Relaxed structures: Fm-3m Cu(111) on Pm-3m Na3OCl(100)

14 cells of Cu(111) on 4 of Na3OCl(100), with [1-21] along [010]; the film is strained by +1.4% and +0.4% in the plane and −0.5% along its normal. The learned potential PET-MAD placed the film on the substrate, for up to three pairs of terminations. DFT then relaxed up to 6 Å on each side of the interface, with the rest of the substrate held and the rest of the film rigid, and the same atoms of each slab alone.

The interface (Cl20Cu84Na60O20), relaxed in r2SCAN+rVV10:
184
Lattice="4.4327 0 0 0 17.7309 0 0 0 46.08" pbc="T T F"
Na 2.217 2.217 6.832
Na 2.217 6.65 6.832
Na 2.217 11.082 6.832
Na 2.217 15.515 6.832
Cl 4.425 0.002 6.938
Cl 4.425 4.435 6.938
Cl 4.425 8.867 6.938
Cl 4.425 13.3 6.938
Na 2.204 0.002 9.029
O 2.216 2.218 9.009
Na 4.432 2.222 9.024
Na 2.204 4.434 9.029
O 2.216 6.651 9.009
Na 4.432 6.655 9.024
Na 2.204 8.867 9.029
O 2.216 11.084 9.009
Na 4.432 11.087 9.024
Na 2.204 13.3 9.029
O 2.216 15.516 9.009
Na 4.432 15.52 9.024
Cl 4.429 0.008 11.234
Na 2.211 2.21 11.229
Cl 4.429 4.44 11.234
Na 2.211 6.643 11.229
Cl 4.429 8.873 11.234
Na 2.211 11.075 11.229
Cl 4.429 13.306 11.234
Na 2.211 15.508 11.229
Na 2.216 0 13.442
Na 0 2.216 13.442
O 2.216 2.216 13.442
Na 2.216 4.433 13.442
Na 0 6.649 13.442
O 2.216 6.649 13.442
Na 2.216 8.865 13.442
Na 0 11.082 13.442
O 2.216 11.082 13.442
Na 2.216 13.298 13.442
Na 0 15.514 13.442
O 2.216 15.514 13.442
Cl 0 0 15.658
Na 2.216 2.216 15.658
Cl 0 4.433 15.658
Na 2.216 6.649 15.658
Cl 0 8.865 15.658
Na 2.216 11.082 15.658
Cl 0 13.298 15.658
Na 2.216 15.514 15.658
Na 2.216 0 17.875
Na 0 2.216 17.875
O 2.216 2.216 17.875
Na 2.216 4.433 17.875
Na 0 6.649 17.875
O 2.216 6.649 17.875
Na 2.216 8.865 17.875
Na 0 11.082 17.875
O 2.216 11.082 17.875
Na 2.216 13.298 17.875
Na 0 15.514 17.875
O 2.216 15.514 17.875
Cl 0 0 20.091
Na 2.216 2.216 20.091
Cl 0 4.433 20.091
Na 2.216 6.649 20.091
Cl 0 8.865 20.091
Na 2.216 11.082 20.091
Cl 0 13.298 20.091
Na 2.216 15.514 20.091
Na 2.216 0 22.307
Na 0 2.216 22.307
O 2.216 2.216 22.307
Na 2.216 4.433 22.307
Na 0 6.649 22.307
O 2.216 6.649 22.307
Na 2.216 8.865 22.307
Na 0 11.082 22.307
O 2.216 11.082 22.307
Na 2.216 13.298 22.307
Na 0 15.514 22.307
O 2.216 15.514 22.307
Na 2.222 2.217 24.523
Cl 0 4.438 24.505
Na 2.218 6.637 24.523
Cl 4.43 8.915 24.506
Na 2.215 11.007 24.508
Cl 4.423 13.301 24.451
Na 2.215 15.598 24.508
Cl 4.429 17.691 24.501
Na 2.193 13.302 26.395
Na 0 2.163 26.728
O 2.217 2.162 26.737
O 2.217 6.712 26.737
Na 4.432 6.715 26.728
Na 2.198 8.948 26.733
Na 4.42 11.16 26.741
O 2.205 15.419 26.749
Na 4.42 15.435 26.74
Na 2.199 17.656 26.741
Na 2.206 4.437 26.76
O 2.205 11.187 26.752
Cu 2.251 1.986 28.779
Cu 2.251 6.899 28.779
Cu 2.228 11.865 28.771
Cu 2.229 14.752 28.771
Cu 4.381 13.308 29.127
Cu 0.043 0.659 29.246
Cu 0.043 8.228 29.244
Cu 0.043 3.222 29.291
Cu 0.043 5.665 29.293
Cu 2.278 9.427 29.337
Cu 0.042 10.707 29.336
Cu 0.042 15.912 29.334
Cu 2.279 17.191 29.341
Cu 2.276 4.443 29.374
Cu 1.553 13.308 30.952
Cu 1.49 0.684 31.238
Cu 3.654 1.914 31.191
Cu 1.494 3.142 31.25
Cu 3.655 6.973 31.191
Cu 1.49 8.202 31.235
Cu 1.547 10.814 31.23
Cu 3.704 12.056 31.172
Cu 3.704 14.562 31.17
Cu 1.546 15.803 31.23
Cu 3.72 4.443 31.315
Cu 1.494 5.744 31.25
Cu 3.733 9.499 31.303
Cu 3.733 17.118 31.304
Cu 0.726 12.068 33.206
Cu 2.924 13.309 33.203
Cu 0.726 14.549 33.206
Cu 2.942 0.645 33.271
Cu 0.704 1.904 33.258
Cu 2.937 3.167 33.278
Cu 0.738 4.444 33.273
Cu 2.938 5.72 33.279
Cu 0.704 6.984 33.258
Cu 2.942 8.242 33.271
Cu 0.751 9.523 33.264
Cu 2.958 10.796 33.272
Cu 2.958 15.821 33.272
Cu 0.751 17.094 33.265
Cu 4.39 0.644 35.297
Cu 2.174 1.91 35.297
Cu 4.39 3.177 35.297
Cu 2.174 4.443 35.297
Cu 4.39 5.71 35.297
Cu 2.174 6.976 35.297
Cu 4.39 8.243 35.297
Cu 2.174 9.509 35.297
Cu 4.39 10.776 35.297
Cu 2.174 12.042 35.297
Cu 4.39 13.309 35.297
Cu 2.174 14.575 35.297
Cu 4.39 15.842 35.297
Cu 2.174 17.108 35.297
Cu 1.425 0.637 37.318
Cu 3.642 1.904 37.318
Cu 1.425 3.17 37.318
Cu 3.642 4.437 37.318
Cu 1.425 5.703 37.318
Cu 3.642 6.97 37.318
Cu 1.425 8.236 37.318
Cu 3.642 9.503 37.318
Cu 1.425 10.769 37.318
Cu 3.642 12.036 37.318
Cu 1.425 13.302 37.318
Cu 3.642 14.569 37.318
Cu 1.425 15.835 37.318
Cu 3.642 17.102 37.318
Cu 2.896 0.638 39.332
Cu 0.68 1.905 39.332
Cu 2.896 3.171 39.332
Cu 0.68 4.438 39.332
Cu 2.896 5.704 39.332
Cu 0.68 6.97 39.332
Cu 2.896 8.237 39.332
Cu 0.68 9.503 39.332
Cu 2.896 10.77 39.332
Cu 0.68 12.036 39.332
Cu 2.896 13.303 39.332
Cu 0.68 14.569 39.332
Cu 2.896 15.836 39.332
Cu 0.68 17.102 39.332

The strained slab of Fm-3m Cu(111) alone (Cu84), relaxed in r2SCAN+rVV10:
84
Lattice="4.4327 0 0 0 17.7309 0 0 0 24" pbc="T T F"
Cu 0.034 0.647 6.924
Cu 2.249 1.914 6.924
Cu 0.034 3.18 6.924
Cu 2.25 4.447 6.924
Cu 0.034 5.713 6.924
Cu 2.249 6.979 6.924
Cu 0.034 8.246 6.924
Cu 2.251 9.512 6.924
Cu 0.034 10.779 6.924
Cu 2.25 12.046 6.925
Cu 0.034 13.312 6.924
Cu 2.25 14.578 6.925
Cu 0.034 15.845 6.924
Cu 2.251 17.112 6.924
Cu 1.502 0.646 8.943
Cu 3.718 1.913 8.943
Cu 1.502 3.179 8.943
Cu 3.719 4.446 8.944
Cu 1.502 5.712 8.943
Cu 3.718 6.979 8.943
Cu 1.502 8.246 8.943
Cu 3.719 9.512 8.944
Cu 1.503 10.778 8.943
Cu 3.719 12.045 8.943
Cu 1.502 13.311 8.944
Cu 3.719 14.578 8.943
Cu 1.503 15.844 8.943
Cu 3.719 17.111 8.944
Cu 2.96 0.646 10.974
Cu 0.744 1.912 10.974
Cu 2.96 3.179 10.974
Cu 0.744 4.445 10.975
Cu 2.961 5.712 10.974
Cu 0.744 6.979 10.974
Cu 2.961 8.245 10.974
Cu 0.745 9.512 10.975
Cu 2.961 10.778 10.975
Cu 0.744 12.044 10.974
Cu 2.96 13.311 10.974
Cu 0.744 14.577 10.975
Cu 2.961 15.844 10.975
Cu 0.745 17.11 10.975
Cu 4.419 0.646 13.011
Cu 2.202 1.912 13.011
Cu 4.419 3.179 13.011
Cu 2.202 4.445 13.011
Cu 4.419 5.712 13.011
Cu 2.202 6.978 13.011
Cu 4.419 8.245 13.011
Cu 2.202 9.511 13.011
Cu 4.419 10.778 13.011
Cu 2.202 12.044 13.011
Cu 4.419 13.311 13.011
Cu 2.202 14.577 13.011
Cu 4.419 15.844 13.011
Cu 2.202 17.11 13.011
Cu 1.454 0.639 15.032
Cu 3.67 1.906 15.032
Cu 1.454 3.172 15.032
Cu 3.67 4.439 15.032
Cu 1.454 5.705 15.032
Cu 3.67 6.972 15.032
Cu 1.454 8.238 15.032
Cu 3.67 9.505 15.032
Cu 1.454 10.771 15.032
Cu 3.67 12.038 15.032
Cu 1.454 13.304 15.032
Cu 3.67 14.571 15.032
Cu 1.454 15.837 15.032
Cu 3.67 17.104 15.032
Cu 2.925 0.64 17.046
Cu 0.708 1.906 17.046
Cu 2.925 3.173 17.046
Cu 0.708 4.439 17.046
Cu 2.925 5.706 17.046
Cu 0.708 6.972 17.046
Cu 2.925 8.239 17.046
Cu 0.708 9.505 17.046
Cu 2.925 10.772 17.046
Cu 0.708 12.038 17.046
Cu 2.925 13.305 17.046
Cu 0.708 14.571 17.046
Cu 2.925 15.838 17.046
Cu 0.708 17.104 17.046

The interface (Cl20Cu84Na60O20), relaxed in r2SCAN+rVV10:
184
Lattice="4.4327 0 0 0 17.7309 0 0 0 46.08" pbc="T T F"
Na 2.219 0 6.683
Na 0.001 2.216 6.685
O 2.213 2.216 6.721
Na 2.219 4.433 6.683
Na 0.001 6.649 6.685
O 2.213 6.649 6.721
Na 2.219 8.866 6.683
Na 0.001 11.082 6.685
O 2.213 11.081 6.721
Na 2.219 13.298 6.683
Na 0.001 15.514 6.685
O 2.213 15.514 6.721
Cl 4.425 0.006 8.883
Na 2.211 2.211 8.933
Cl 4.425 4.438 8.883
Na 2.211 6.644 8.933
Cl 4.425 8.871 8.883
Na 2.211 11.077 8.933
Cl 4.425 13.304 8.883
Na 2.211 15.509 8.933
Na 2.216 0 11.151
Na 0 2.216 11.151
O 2.216 2.216 11.151
Na 2.216 4.433 11.151
Na 0 6.649 11.151
O 2.216 6.649 11.151
Na 2.216 8.865 11.151
Na 0 11.082 11.151
O 2.216 11.082 11.151
Na 2.216 13.298 11.151
Na 0 15.514 11.151
O 2.216 15.514 11.151
Cl 0 0 13.368
Na 2.216 2.216 13.368
Cl 0 4.433 13.368
Na 2.216 6.649 13.368
Cl 0 8.865 13.368
Na 2.216 11.082 13.368
Cl 0 13.298 13.368
Na 2.216 15.514 13.368
Na 2.216 0 15.584
Na 0 2.216 15.584
O 2.216 2.216 15.584
Na 2.216 4.433 15.584
Na 0 6.649 15.584
O 2.216 6.649 15.584
Na 2.216 8.865 15.584
Na 0 11.082 15.584
O 2.216 11.082 15.584
Na 2.216 13.298 15.584
Na 0 15.514 15.584
O 2.216 15.514 15.584
Cl 0 0 17.8
Na 2.216 2.216 17.8
Cl 0 4.433 17.8
Na 2.216 6.649 17.8
Cl 0 8.865 17.8
Na 2.216 11.082 17.8
Cl 0 13.298 17.8
Na 2.216 15.514 17.8
Na 2.216 0 20.017
Na 0 2.216 20.017
O 2.216 2.216 20.017
Na 2.216 4.433 20.017
Na 0 6.649 20.017
O 2.216 6.649 20.017
Na 2.216 8.865 20.017
Na 0 11.082 20.017
O 2.216 11.082 20.017
Na 2.216 13.298 20.017
Na 0 15.514 20.017
O 2.216 15.514 20.017
Cl 0.004 0.015 22.218
Na 2.227 2.189 22.245
Cl 0.005 4.429 22.228
Na 2.214 6.653 22.233
Cl 0.002 8.854 22.193
Na 2.219 11.062 22.218
Cl 0.001 13.309 22.189
Na 2.224 15.547 22.231
Na 0.015 2.211 24.449
Na 2.227 4.441 24.443
Na 0.004 6.665 24.447
Na 2.223 8.877 24.439
Na 0.003 11.089 24.43
O 2.22 11.085 24.418
Na 2.224 13.294 24.367
Na 0.006 15.504 24.443
O 2.223 15.511 24.444
O 2.231 2.215 24.475
O 2.221 6.659 24.451
Na 2.226 17.722 24.527
Cl 0.004 13.271 26.427
Cl 0.014 4.462 26.531
Cl 0.007 8.917 26.476
Na 2.209 11.126 26.625
Cl 0.013 17.681 26.559
Na 2.25 2.264 26.683
Na 2.211 6.717 26.66
Na 2.215 15.371 26.65
Cu 0.075 4.669 29.171
Cu 0.077 9.736 29.233
Cu 0.074 17.336 29.166
Cu 0.084 2.14 29.338
Cu 0.083 7.195 29.322
Cu 0.08 12.264 29.265
Cu 2.291 13.537 29.35
Cu 0.082 14.806 29.312
Cu 2.288 0.882 29.372
Cu 2.289 3.396 29.388
Cu 2.29 5.942 29.402
Cu 2.289 8.462 29.352
Cu 2.29 11.003 29.414
Cu 2.289 16.061 29.402
Cu 3.777 0.854 31.328
Cu 3.78 3.419 31.333
Cu 1.527 4.667 31.349
Cu 3.784 5.92 31.329
Cu 3.773 8.477 31.332
Cu 3.789 10.998 31.326
Cu 3.773 13.53 31.336
Cu 3.786 16.084 31.324
Cu 1.527 17.34 31.342
Cu 1.543 2.134 31.372
Cu 1.542 7.21 31.367
Cu 1.533 9.725 31.352
Cu 1.538 12.279 31.359
Cu 1.542 14.793 31.364
Cu 0.779 0.868 33.384
Cu 3.004 2.136 33.365
Cu 0.781 3.403 33.385
Cu 2.995 4.67 33.369
Cu 0.782 5.936 33.382
Cu 3.003 7.2 33.366
Cu 0.779 8.47 33.387
Cu 2.998 9.738 33.367
Cu 0.784 11.002 33.38
Cu 3 12.265 33.368
Cu 0.78 13.535 33.388
Cu 3.003 14.805 33.366
Cu 0.782 16.069 33.38
Cu 2.994 17.333 33.366
Cu 2.229 0.87 35.416
Cu 0.013 2.136 35.416
Cu 2.229 3.403 35.416
Cu 0.013 4.669 35.416
Cu 2.229 5.936 35.416
Cu 0.013 7.202 35.416
Cu 2.229 8.469 35.416
Cu 0.013 9.735 35.416
Cu 2.229 11.002 35.416
Cu 0.013 12.268 35.416
Cu 2.229 13.535 35.416
Cu 0.013 14.801 35.416
Cu 2.229 16.068 35.416
Cu 0.013 17.334 35.416
Cu 3.697 0.863 37.437
Cu 1.48 2.13 37.437
Cu 3.697 3.396 37.437
Cu 1.48 4.663 37.437
Cu 3.697 5.929 37.437
Cu 1.48 7.196 37.437
Cu 3.697 8.462 37.437
Cu 1.48 9.729 37.437
Cu 3.697 10.995 37.437
Cu 1.48 12.262 37.437
Cu 3.697 13.528 37.437
Cu 1.48 14.795 37.437
Cu 3.697 16.061 37.437
Cu 1.48 17.328 37.437
Cu 0.735 0.864 39.451
Cu 2.951 2.13 39.451
Cu 0.735 3.397 39.451
Cu 2.951 4.663 39.451
Cu 0.735 5.93 39.451
Cu 2.951 7.196 39.451
Cu 0.735 8.463 39.451
Cu 2.951 9.729 39.451
Cu 0.735 10.996 39.451
Cu 2.951 12.262 39.451
Cu 0.735 13.529 39.451
Cu 2.951 14.795 39.451
Cu 0.735 16.062 39.451
Cu 2.951 17.328 39.451
